Relaxed structures: Mo3Y on amorphous Al2O3

The learned potential PET-MAD made the oxide and the electrode by melting and quenching. DFT then relaxed the atoms toward forces of 0.1 eV/Å.

A periodic stack of oxide and electrode (Al58Mo46O87Y15), relaxed in r2SCAN:
206
Lattice="10.5 0 0 0 10.5 0 0 0 26.4933" pbc="T T T"
O 10.121 10.255 0.066
O 7.474 8.536 0.218
Al 9.736 3.35 0.501
O 1.816 5.953 0.531
O 6.91 5.736 0.699
Al 0.172 6.364 0.803
O 1.017 3.19 1.106
O 4.047 4.718 1.192
O 4.101 1.802 1.278
O 8.953 1.984 1.428
O 9.739 4.947 1.438
O 2.398 9.668 1.536
Al 4.845 0.06 1.643
O 6.421 3.326 1.604
O 6.626 0.388 1.733
Al 9.87 0.45 1.696
Al 7.211 9.132 1.907
Al 2.729 5.612 1.96
Al 4.698 3.277 2.061
O 0.252 7.682 2.064
O 5.422 8.791 2.073
Al 7.329 1.928 2.239
O 8.943 9.637 2.436
O 0.79 1.063 2.451
Al 7.03 5.946 2.458
Al 1.742 8.43 2.612
O 3.022 7.228 2.729
O 7.766 7.53 2.717
Al 1.242 2.859 2.857
Al 2.355 0.427 3.099
Al 9.546 4.699 3.201
O 1.912 4.679 3.257
O 5.527 6.256 3.328
Al 4.641 7.794 3.27
Al 9.389 7.941 3.282
O 4.148 0.163 3.353
O 7.814 4.653 3.408
O 4.678 3.596 3.734
O 10.272 3.205 3.821
O 2.432 2.049 3.876
O 7.365 2.045 3.941
O 9.802 6.204 3.946
O 1.52 9.555 4
Al 5.037 5.031 4.545
Al 7.417 3.525 4.804
O 4.493 8.593 4.878
Al 2.15 5.111 5.007
O 9.833 8.339 4.976
Al 4.787 10.42 5.045
O 3.701 6.009 5.141
Al 9.897 2.114 5.272
O 9.358 0.404 5.372
Al 0.294 9.75 5.41
Al 2.594 2.164 5.642
O 6.361 4.693 5.635
Al 9.929 6.664 5.651
O 6.274 0.045 5.99
O 8.722 3.222 5.975
O 0.989 5.958 6.003
O 3.795 0.963 6.107
O 0.925 1.704 6.081
O 2.626 3.839 6.108
Al 4.212 7.383 6.151
Al 7.938 0.177 6.655
O 8.606 6.382 6.752
O 1.089 9.479 6.924
O 5.69 7.05 6.991
Al 6.912 5.751 7.055
O 3.068 7.416 7.449
Y 2.098 5.217 8.031
Y 5.139 0.815 8.133
Y 0.851 0.855 8.278
Y 8.555 3.226 8.254
Al 1.889 8.551 8.253
Y 9.048 6.701 9.059
Y 4.875 7.73 9.131
Mo 8.34 0.242 9.363
Y 5.65 4.375 9.697
Mo 0.286 4.572 10.226
Mo 2.88 9.853 10.348
Mo 2.089 2.926 10.402
Mo 0.062 9.261 10.442
Mo 1.599 7.118 10.675
Mo 9.677 1.968 10.79
Mo 6.996 2.021 10.927
Mo 4.246 1.768 11.002
Mo 5.789 10.141 11.058
Mo 3.247 5.087 11.213
Mo 7.955 8.694 11.156
Mo 8.442 4.351 11.44
Mo 1.309 0.853 11.722
Mo 6.787 6.497 11.828
Mo 9.854 6.743 12.058
Mo 4.329 7.403 12.11
Mo 8.666 0.249 12.418
Mo 5.998 4.096 12.752
Mo 3.267 10.001 12.881
Mo 0.148 8.978 12.998
Mo 3.361 2.408 13.238
Y 0.804 4.201 13.152
Mo 2.123 7.205 13.308
Mo 5.85 9.27 13.43
Mo 5.804 1.507 13.528
Mo 8.384 2.551 13.547
Mo 8.207 8.113 13.836
Mo 3.714 5.163 13.884
Mo 8.446 5.322 14.073
Mo 6.107 6.39 14.398
Y 0.515 1.117 14.656
Mo 0.089 6.897 14.896
Mo 7.621 0.37 14.97
Mo 3.979 0.314 15.089
Mo 4.014 7.813 15.116
Mo 4.674 3.489 15.422
Mo 1.931 9.122 15.5
Mo 7.226 3.603 15.578
Mo 2.496 5.878 15.957
Mo 6.635 8.662 16.068
Mo 9.531 9.27 16.111
Mo 8.437 6.566 16.423
Mo 5.752 1.422 16.604
Y 10.277 4.256 16.66
Mo 8.889 1.579 16.901
Y 2.675 2.15 17.295
Y 5.651 5.969 17.396
Mo 0.308 0.026 17.624
Y 4.057 9.427 17.788
Mo 7.269 10.472 17.889
Y 0.919 7.414 17.951
Mo 8.575 8.351 18.239
Al 3.051 4.958 18.384
Al 8.395 5.737 19.166
Y 6.44 2.95 19.288
O 2.962 3.364 19.284
O 4.351 5.729 19.335
Al 9.885 1.845 19.549
O 6.768 5.201 19.757
O 3.789 8.873 19.922
O 6.741 9.982 19.971
O 8.311 2.461 20.22
O 0.318 3.28 20.167
O 1.26 7.34 20.202
O 9.209 8.489 20.391
O 0.333 0.645 20.505
Al 1.986 3.093 20.69
Al 5.385 6.049 20.742
Al 5.285 9.345 20.728
O 9.488 5.706 20.8
Al 2.736 7.885 20.954
Al 10.257 7.298 21.111
Al 8.061 9.597 21.054
O 5.798 7.719 21.187
O 5.973 2.398 21.466
O 2.662 1.7 21.622
Al 10.282 4.287 21.555
Al 1.438 0.371 21.785
O 3.497 6.49 21.75
Al 7.846 2.235 21.907
O 1.587 4.371 21.985
O 4.867 10.493 21.998
O 8.309 0.516 22.109
O 2.098 9.177 22.081
Al 4.389 1.851 22.279
O 9.418 3.091 22.536
O 6.065 5.658 22.458
O 7.59 8.718 22.557
Al 3.016 5.114 22.733
O 4.185 3.73 22.785
Al 6.395 7.425 22.919
O 0.069 7.546 22.892
Al 5.811 4.199 23.395
O 0.681 0.146 23.495
Al 1.078 8.887 23.529
O 7.211 3.005 23.59
Al 8.2 10.058 23.621
Al 5.061 10.15 23.714
O 4.935 8.358 23.784
O 9.556 5.312 23.859
O 4.28 1.235 24.048
Al 9.139 3.684 24.195
Al 9.255 6.987 24.21
O 6.64 0.049 24.342
O 3.133 5.852 24.376
O 7.356 6.982 24.469
O 9.29 8.938 24.462
O 8.826 1.063 24.65
Al 3.699 7.518 24.741
Al 7.193 1.662 24.832
Al 0.048 0.87 25.035
O 2.287 8.693 24.97
O 5.603 4.647 25.137
O 0.1 2.816 25.297
O 3.288 3.299 25.628
O 1.772 0.969 25.815
Al 4.354 1.738 25.825
Al 3.963 5.055 25.839
O 6.041 2.271 25.921
O 8.344 3.655 25.866
O 9.822 7.155 26.011
Al 1.735 2.724 26.086
O 4.707 6.938 26.062
Al 6.527 7.072 26.051
Al 9.155 8.802 26.194
Al 2.578 9.963 26.287
O 4.3 10.376 26.302
Al 6.685 4.017 26.452

A periodic stack of oxide and electrode (Al58Mo46O87Y15), relaxed in r2SCAN:
206
Lattice="10.5 0 0 0 10.5 0 0 0 27.5606" pbc="T T T"
O 1.778 2.631 0.037
Al 3.227 6.518 0.425
Al 0.695 1.153 0.515
O 9.403 5.178 0.525
O 6.644 3.931 0.61
Al 6.229 2.227 0.742
O 3.901 4.725 0.731
O 4.45 1.898 0.792
O 6.655 6.423 0.765
O 2.073 10.494 0.757
Al 3.914 0.168 0.959
Al 3.242 3.166 1.105
Al 1.456 8.552 1.115
O 1.527 6.597 1.246
Al 5.966 8.065 1.253
O 10.1 8.725 1.271
Al 7.78 5.184 1.372
O 4.322 7.27 1.714
Al 0.055 5.805 1.752
O 5.3 9.9 1.794
O 0.081 1.684 2.089
O 6.728 1.722 2.355
O 9.243 6.681 2.612
O 2.346 8.739 2.645
O 6.987 8.203 2.695
O 2.777 2.832 2.8
O 0.663 4.573 2.849
O 8.502 10.25 2.788
Al 8.864 8.471 2.875
Al 6.7 10.432 2.861
O 7.88 4.59 3.039
Al 1.017 2.865 3.067
Al 3.386 7.122 3.333
Al 9.662 0.946 3.553
Al 7.117 3.056 3.557
O 3.214 5.372 3.738
Al 1.481 8.924 4.141
O 5.489 3.402 4.167
Al 8.509 6.006 4.189
O 8.405 2.054 4.322
Al 3.627 3.668 4.297
Al 1.378 5.431 4.398
O 1.69 7.197 4.43
Al 6.315 7.947 4.37
O 0.063 9.971 4.375
O 0.46 1.989 4.482
O 6.35 9.817 4.526
O 4.495 7.83 4.628
O 8.598 7.976 4.643
O 6.79 6.312 4.933
O 10.069 5.514 4.977
O 1.947 3.95 5.299
O 2.502 9.711 5.329
O 3.916 2.192 5.56
Al 0.917 2.7 6.029
Al 5.646 2.992 5.963
O 7.419 3.852 6.04
Al 3.24 0.687 6.091
Al 8.42 2.331 6.147
Al 3.667 8.508 6.095
Al 6.276 10.329 6.21
Al 0.158 10.36 6.174
O 6.653 1.527 6.379
Al 8.668 8.029 6.428
O 4.559 10.033 6.604
O 9.268 0.793 6.662
O 9.941 3.393 6.705
O 5.076 4.513 6.679
Al 9.807 5.19 6.697
Al 6.713 5.469 6.662
O 1.533 1.085 6.765
O 8.438 6.317 6.882
O 10.316 8.709 6.885
O 7.331 9.108 7.022
O 2.713 7.751 7.314
O 0.548 5.926 7.672
Al 1.023 7.658 7.984
Y 4.39 4.687 8.75
Y 8.411 10.437 8.756
Mo 5.869 8.204 8.918
Y 1.869 0.536 9.214
Mo 7.572 3.245 9.568
Mo 3.265 7.774 9.624
Y 0.573 5.067 9.781
Mo 6.948 6.079 9.771
Mo 5.138 1.23 10.068
Mo 1.041 8.421 10.682
Mo 10.272 1.952 10.891
Mo 8.956 7.318 11.038
Mo 6.679 8.953 11.024
Mo 7.533 1.469 11.217
Mo 2.992 2.391 11.183
Mo 5.715 3.62 11.175
Mo 4.973 6.716 11.218
Mo 3.879 9.617 11.158
Mo 9.633 9.929 11.362
Mo 8.631 4.303 11.484
Mo 2.932 5.163 11.637
Mo 1.693 0.343 12.432
Mo 2.549 7.687 12.643
Mo 1.086 3.708 12.669
Mo 6.686 5.66 12.842
Mo 0.364 6.296 12.755
Y 4.819 0.902 13.029
Mo 9.79 1.994 13.283
Mo 4.215 3.868 13.45
Mo 8.406 7.496 13.426
Mo 5.588 8.37 13.41
Mo 7.026 3.01 13.531
Mo 0.143 9.015 13.533
Mo 9.028 4.86 14.017
Y 7.791 10.397 13.965
Mo 4.398 6.521 14.192
Mo 2.245 1.997 14.384
Mo 2.265 5.247 14.745
Mo 0.151 0.479 15.326
Y 2.877 9.297 15.353
Mo 8.322 2.53 15.52
Mo 5.83 4.369 15.495
Mo 0.383 6.826 15.46
Mo 0.504 3.563 15.556
Mo 6.953 6.573 15.573
Mo 9.195 8.512 15.952
Mo 5.949 8.794 16.117
Y 5.46 1.511 16.224
Mo 9.118 5.343 16.447
Mo 3.158 3.481 16.457
Mo 8.065 10.42 16.998
Y 4.196 6.298 17.327
Mo 1.98 1.497 17.384
Mo 9.866 2.049 17.55
Y 7.32 3.776 18.16
Y 0.523 9.482 18.276
Y 0.812 4.824 18.535
Y 4.478 10.022 18.524
Y 7.597 7.575 18.557
Mo 8.462 1.037 19.182
Al 0.501 1.759 19.836
Y 3.463 2.937 19.781
O 1.183 6.222 20.011
Al 5.623 5.341 20.138
O 3.99 8.989 20.398
O 1.23 3.279 20.52
O 0.945 9.388 20.561
O 6.978 7.89 20.692
O 9.781 0.816 20.881
O 5.199 3.845 21.231
Al 5.335 8.193 21.274
Al 2.514 9.363 21.309
O 4.815 6.432 21.406
Al 0.784 6.918 21.492
O 9.766 7.783 21.673
Al 9.986 9.711 21.712
Al 8.041 7.781 22.134
Al 0.998 3.836 22.183
O 2.206 7.824 22.192
O 7.235 1.6 22.377
Al 4.146 5.113 22.406
O 5.621 9.493 22.444
O 2.78 3.85 22.555
O 8.335 9.49 22.558
O 2.853 0.02 22.687
Al 6.062 2.941 22.717
O 0.599 5.522 22.722
O 10.326 2.835 22.972
Al 8.681 2.385 23.246
Al 7.22 0.059 23.342
O 7.393 6.662 23.253
O 0.272 9.985 23.348
O 4.746 1.688 23.419
O 7.57 3.77 23.485
Al 4.553 10.311 23.561
O 5.038 4.176 23.651
Al 2.716 7.591 23.832
Al 1.606 0.517 23.882
Al 3.6 2.932 23.926
O 3.631 6.139 23.851
Al 7.506 5.342 24.346
Al 0.278 5.842 24.431
O 8.471 1.087 24.508
O 3.673 8.904 24.544
O 2.071 2.081 24.564
O 1.081 7.43 24.602
O 6.082 10.279 24.729
Al 0.213 8.999 24.868
Al 4.548 5.274 25.114
O 9.142 5.54 25.094
O 3.529 3.815 25.536
O 1.547 10.095 25.464
O 0.888 4.717 25.738
O 6.285 5.165 25.681
Al 1.905 3.275 25.926
O 9.432 8.636 25.902
Al 3.015 9.331 26.138
Al 8.613 1.46 26.221
O 9.408 2.927 26.443
Al 9.717 4.566 26.46
Al 6.172 10.198 26.465
O 4.326 6.337 26.569
O 4.421 10.114 26.883
O 6.949 1.263 26.98
O 9.697 0.456 27.278
O 2.496 8.123 27.266
Al 5.598 5.281 27.423
Al 9.03 9.251 27.444
O 7.145 9.086 27.537

A periodic stack of oxide and electrode (Al58Mo46O87Y15), relaxed in r2SCAN:
206
Lattice="10.5 0 0 0 10.5 0 0 0 27.4451" pbc="T T T"
O 0.083 7.222 0.036
O 7.176 3.86 0.109
O 6.288 10.137 0.081
Al 5.48 3.864 0.305
Al 6.192 8.437 0.337
O 0.756 1.431 0.547
Al 0.99 3.211 0.657
O 7.921 8.007 0.742
Al 2.814 5.116 0.761
Al 6.147 1.083 0.94
O 4.683 8.132 1.178
O 0.873 9.338 1.238
Al 8.28 3.316 1.302
O 2.667 3.401 1.371
O 9.971 3.736 1.361
O 7.79 1.6 1.701
O 2.161 6.402 1.797
Al 0.721 7.607 1.8
Al 1.147 0.401 1.995
O 5.202 3.884 2.107
O 5.141 1.212 2.4
O 9.673 6.735 2.421
Al 3.807 2.549 2.486
O 6.435 6.672 2.494
Al 8.066 7.583 2.546
O 2.727 0.806 2.629
O 8.054 4.371 2.741
Al 4.821 7.466 2.76
Al 6.391 4.93 2.928
Al 8.548 0.617 3.009
Al 9.793 4.984 2.968
O 8.051 9.393 3.059
O 10.339 0.737 3.15
O 1.033 4.566 3.21
Al 4.187 0.061 3.347
Al 2.157 6.102 3.614
O 1.297 7.724 3.712
O 3.981 6.207 3.776
O 4.686 8.905 3.845
O 3.345 3.045 4.162
O 7.904 7.342 4.549
Al 1.704 3.628 4.589
O 6.325 5.074 4.658
O 8.43 1.032 4.778
O 9.55 5.302 4.833
Al 8.121 9.043 4.839
O 4.307 0.78 4.949
Al 10.4 0.764 5.01
Al 0.803 8.632 5.157
O 0.53 2.491 5.341
O 1.952 5.315 5.271
Al 7.867 5.737 5.336
O 9.762 9.476 5.269
O 1.555 10.282 5.339
Al 4.773 5.614 5.404
Al 5.15 8.784 5.636
Al 4.449 2.493 5.666
O 6.699 9.685 5.689
Al 0.388 5.767 5.987
Al 3.066 0.27 6.139
Al 7.328 0.853 6.237
O 5.059 7.129 6.228
O 6.23 2.27 6.29
O 4.367 4.176 6.308
O 0.585 7.452 6.454
O 3.878 9.353 6.723
O 3.25 1.806 7.006
Al 10.124 2.924 7.001
O 7.635 5.18 6.969
O 0.243 4.588 7.227
Al 7.334 3.395 7.5
O 7.985 0.344 7.775
Y 3.893 7.889 8.424
Y 4.27 3.465 8.467
Y 0.179 8.441 8.51
Y 1.603 1.161 8.862
Mo 9.021 1.834 9.025
Y 7.207 5.992 9.016
Y 0.746 4.712 9.353
Y 7.659 9.58 9.52
Mo 6.848 3.394 10.143
Y 5.042 0.738 10.598
Mo 1.787 7.778 10.895
Y 3.817 5.458 10.963
Mo 2.648 2.548 11.247
Mo 8.915 4.662 11.314
Mo 9.991 7.125 11.281
Mo 0.05 2.149 11.376
Mo 10.05 9.926 11.382
Mo 1.999 10.367 11.412
Mo 7.936 1.712 11.471
Mo 7.623 7.453 11.925
Y 4.628 8.232 12.051
Mo 5.152 3.242 12.236
Mo 0.885 4.516 12.336
Mo 7.264 9.907 12.613
Mo 6.877 5.058 12.665
Mo 2.004 6.591 13.437
Mo 3.028 3.79 13.602
Mo 1.224 1.705 13.696
Mo 1.444 9.333 13.655
Y 4.266 0.436 13.83
Mo 6.855 2.054 13.809
Mo 9.171 3.34 13.797
Mo 9.444 8.566 13.912
Mo 9.505 0.69 14.013
Mo 4.765 5.721 14.036
Mo 9.429 6.05 13.959
Mo 6.584 7.596 14.353
Mo 0.993 4.385 15.07
Mo 3.561 7.846 15.111
Mo 7.35 10.058 15.238
Mo 5.118 3.217 15.314
Mo 7.194 4.776 15.419
Mo 0.754 7.136 15.895
Mo 2.248 10.231 15.904
Mo 2.736 2.515 16.099
Mo 3.226 5.316 16.091
Mo 0.209 1.942 16.245
Mo 7.88 2.064 16.165
Mo 8.363 7.465 16.178
Mo 10.379 9.662 16.324
Mo 5.296 8.969 16.396
Mo 5.325 0.95 16.527
Mo 9.435 4.629 16.584
Mo 5.573 6.27 16.851
Mo 9.239 2.679 18.121
Mo 7.756 5.848 18.117
Mo 10.021 7.088 18.062
Y 2.83 8.132 18.104
Y 5.679 3.454 18.263
Y 1.337 4.534 18.316
Y 7.395 9.136 18.699
Al 7.957 4.061 20.18
O 4.144 7.698 20.191
O 1.555 7.876 20.247
O 9.351 2.978 20.332
O 2.281 5.028 20.395
O 6.044 10.043 20.375
O 6.409 2.813 20.493
Al 2.81 6.679 20.698
Al 9.096 6.747 20.879
Al 6.705 1.059 21.04
O 1.39 2.306 21.082
O 8.535 8.42 21.118
Al 4.677 9.133 21.06
O 3.124 10.178 21.053
Al 1.528 9.322 21.205
O 0.198 10.48 21.237
Al 10.145 1.806 21.364
O 8.379 0.835 21.524
O 3.763 2.735 21.518
O 8.035 5.379 21.461
Al 2.29 3.761 21.571
Al 2.752 1.274 21.703
Al 9.156 9.806 21.911
Al 5.394 3.189 22.099
O 5.324 5.036 22.204
O 5.703 1.214 22.481
O 2.895 6.573 22.485
O 10.173 6.628 22.536
O 4.897 8.524 22.762
O 7.128 3.281 22.928
Al 7.082 5.093 22.917
O 1.402 8.796 22.92
O 10.165 2.447 23.142
Al 4.675 6.51 23.091
Al 1.321 7.061 23.151
O 2.045 0.877 23.299
O 2.104 3.811 23.369
O 6.482 6.558 23.746
O 9.544 9.905 23.669
Al 8.62 2.943 23.816
Al 6.044 1.769 24.122
O 4.967 3.157 24.055
Al 0.853 10.119 24.053
Al 1.322 2.286 24.183
O 8.641 4.723 24.176
Al 9.607 6.159 24.185
Al 5.181 9.472 24.279
Al 3.509 3.974 24.504
O 7.775 1.538 24.709
O 4.039 5.697 24.669
O 0.803 6.324 24.732
O 6.965 9.267 24.678
O 4.93 0.612 24.944
Al 7.082 7.515 25.041
Al 8.427 10.363 24.991
O 0.477 1.102 25.241
O 4.188 8.453 25.319
O 8.783 7.271 25.382
O 2.766 2.655 25.503
O 1.229 9.201 25.579
Al 3.841 1.365 26.188
Al 4.365 6.659 26.151
Al 2.81 8.915 26.312
Al 1.157 6.344 26.444
O 6.068 7.207 26.439
O 9.338 9.874 26.482
Al 0.651 0.099 26.718
O 2.706 7.139 26.739
O 2.862 0.082 26.87
Al 9.199 8.15 26.968
O 1.427 4.72 27.106
O 5.034 2.168 27.323
O 4.348 5.158 27.294

A periodic stack of oxide and electrode (Al58Mo46O87Y15), relaxed in r2SCAN:
206
Lattice="10.5 0 0 0 10.5 0 0 0 26.8435" pbc="T T T"
O 4.382 3.135 0.155
O 7.71 9.947 0.157
Al 3.574 1.61 0.432
O 5.426 7.848 0.407
O 4.7 0.178 0.519
Al 9.113 5.608 0.494
O 8.52 3.855 0.635
Al 2.009 5.838 0.647
Al 6.019 3.543 0.741
Al 3.908 8.902 0.684
O 1.067 9.765 0.76
Al 9.645 9.845 0.803
O 9.796 1.125 0.935
O 6.851 2.006 0.896
Al 6.434 0.301 1.006
O 0.27 5.517 1.126
O 7.973 6.671 1.122
O 2.683 7.393 1.16
Al 1.128 0.949 1.402
Al 6.353 6.759 1.599
Al 8.742 2.369 1.745
O 5.548 5.087 1.684
O 2.781 1.679 2.038
O 2.401 4.884 2.177
O 9.37 9.097 2.332
O 3.748 9.226 2.49
O 10.347 2.976 2.588
Al 0.644 4.551 2.676
O 6.521 10.01 2.656
Al 4.082 5.087 2.77
Al 2.794 7.781 2.898
O 0.736 0.451 3.177
O 7.875 2.004 3.209
O 6.679 7.45 3.239
Al 7.851 8.848 3.179
O 4.11 6.692 3.49
Al 3.375 2.25 3.603
Al 4.947 9.931 3.584
O 1.26 7.963 3.727
Al 0.063 9.428 3.849
O 4.807 1.173 3.93
O 4.272 3.78 3.891
Al 0.269 1.929 4.057
O 0.245 4.979 4.337
Al 6.637 1.657 4.356
O 1.84 2.811 4.361
O 8.906 9.031 4.61
Al 5.57 7.228 4.668
O 4.995 8.883 4.973
O 9.811 1.347 5.326
O 6.405 3.078 5.34
Al 1.786 4.354 5.424
Al 1.149 7.58 5.539
O 6.99 0.429 5.597
Al 4.94 4.056 5.679
O 5.471 5.752 5.671
O 0.901 9.373 5.694
O 2.141 6.156 5.771
Al 9.763 5.209 5.939
O 9.99 6.988 6.038
O 7.058 7.639 6.051
Al 8.734 8.246 6.168
Al 8.598 0.699 6.35
O 3.295 3.891 6.37
O 8.098 4.918 6.496
O 0.485 4.112 6.655
Al 7.266 3.374 6.919
O 1.756 1.579 7.043
Al 1.73 10.3 7.042
Al 6.55 6.23 7.147
Y 5.888 9.437 7.092
O 8.774 9.638 7.275
O 8.259 2.048 7.478
O 5.586 3.652 7.532
Y 2.969 5.738 7.848
Al 0.962 2.927 7.938
Y 3.78 2.079 8.129
Mo 3.232 9.091 8.824
Mo 5 7.125 9.301
Mo 8.127 6.115 9.425
Y 9.75 8.943 9.413
Y 9.063 2.092 9.596
Mo 5.692 4.419 9.568
Mo 0.068 5.243 9.867
Mo 1.836 7.359 10.138
Mo 1.913 3.389 10.346
Mo 4.905 10.21 10.311
Mo 2 0.06 10.55
Mo 6.228 2.017 10.584
Mo 6.931 8.15 10.571
Mo 7.822 4.298 11.047
Mo 3.7 5.143 10.98
Mo 3.823 2.175 11.486
Mo 7.496 10.413 11.455
Mo 3.812 8.017 11.581
Mo 9.489 6.503 11.708
Mo 6.333 6.221 11.811
Mo 10.413 3.494 12.032
Mo 9.862 0.461 12.217
Mo 0.94 8.828 12.203
Mo 1.598 6.198 12.485
Mo 1.562 1.418 12.806
Mo 8.169 2.355 12.842
Mo 5.517 3.835 12.846
Mo 5.857 1.051 13.05
Mo 3.553 10.311 13
Mo 8.42 8.408 13.073
Mo 2.507 3.931 13.331
Mo 5.626 8.596 13.419
Mo 4.205 6.191 13.536
Mo 10.138 4.555 14.029
Mo 2.703 8.356 14.35
Mo 10.495 7.206 14.364
Mo 7.91 10.466 14.382
Mo 3.963 2.07 14.477
Y 7.307 5.781 14.517
Mo 10.454 9.924 14.675
Mo 10.1 1.962 14.938
Mo 2.052 5.814 15.314
Mo 2.35 0.278 15.599
Mo 4.357 4.516 15.57
Mo 5.026 10.371 15.558
Y 6.96 2.661 15.675
Mo 1.808 3.153 15.681
Mo 6.564 8.486 16.021
Mo 4.395 7.168 16.083
Mo 8.936 7.951 16.134
Y 9.83 4.883 16.852
Y 1.247 8.338 17.235
Y 8.427 0.088 17.467
Y 6.542 5.747 17.831
Y 4.316 1.913 17.912
Y 0.912 1.73 17.971
Y 2.698 5.013 18.277
Al 9.347 7.262 18.747
Y 4.682 8.925 18.671
O 9.229 5.43 19.019
O 0.394 8.055 19.343
O 4.218 0.35 19.511
O 9.223 0.374 19.834
O 4.06 3.963 19.806
Al 10.176 4.233 19.991
O 1.228 5.212 20.011
O 8.351 7.924 20.144
O 6.54 5.707 20.334
Al 2.72 2.751 20.503
O 5.36 8.04 20.747
O 1.646 1.106 20.831
Al 10.346 1.496 20.788
Al 8.758 9.506 20.837
Al 4.948 5.006 20.863
Al 1.001 8.398 20.919
O 2.667 8.978 20.87
Al 3.354 0.252 21.067
Al 6.968 7.481 21.177
O 3.725 6.18 21.422
O 9.045 4.087 21.523
O 3.942 1.912 21.65
Al 7.466 4.825 21.63
Al 2.042 5.571 21.552
Al 3.904 8.027 21.806
O 10.297 9.462 21.796
O 2.144 3.796 21.867
O 5.928 3.947 22.045
O 1.099 7.026 22.005
O 7.36 9.297 21.97
O 9.573 1.696 22.441
O 4.425 9.881 22.353
O 7.53 6.353 22.578
Al 5.076 2.543 22.823
Al 6.077 10.015 22.954
O 6.433 1.3 23.175
Al 9.909 3.466 23.173
Al 8.198 1.397 23.547
O 3.34 7.983 23.532
Al 2.404 3.745 23.593
O 10.027 5.218 23.552
O 2.197 5.508 23.62
Al 10.085 9.484 23.557
Al 0.646 6.577 23.704
O 9.764 7.768 23.789
O 1.031 2.739 24.094
O 4.105 3.493 24.092
Al 8.549 6.497 24.087
O 8.587 10.29 24.22
O 3.291 0.793 24.315
Al 3.744 9.606 24.279
O 8.542 2.934 24.371
O 5.543 9.26 24.541
O 0.89 10.109 24.575
Al 3.044 6.654 24.776
Al 1.699 1.21 24.857
O 4.819 6.266 24.98
O 7.451 7.643 25.038
O 1.365 7.222 25.287
Al 5.758 7.678 25.447
Al 4.521 4.459 25.599
O 8.752 5.499 25.597
Al 8.241 9.11 25.572
Al 8.025 3.915 25.73
O 6.31 4.173 25.917
O 3.114 8.985 25.919
Al 1.189 8.896 26.022
O 2.936 5.25 26.124
O 9.823 8.781 26.224
O 1.933 1.525 26.587
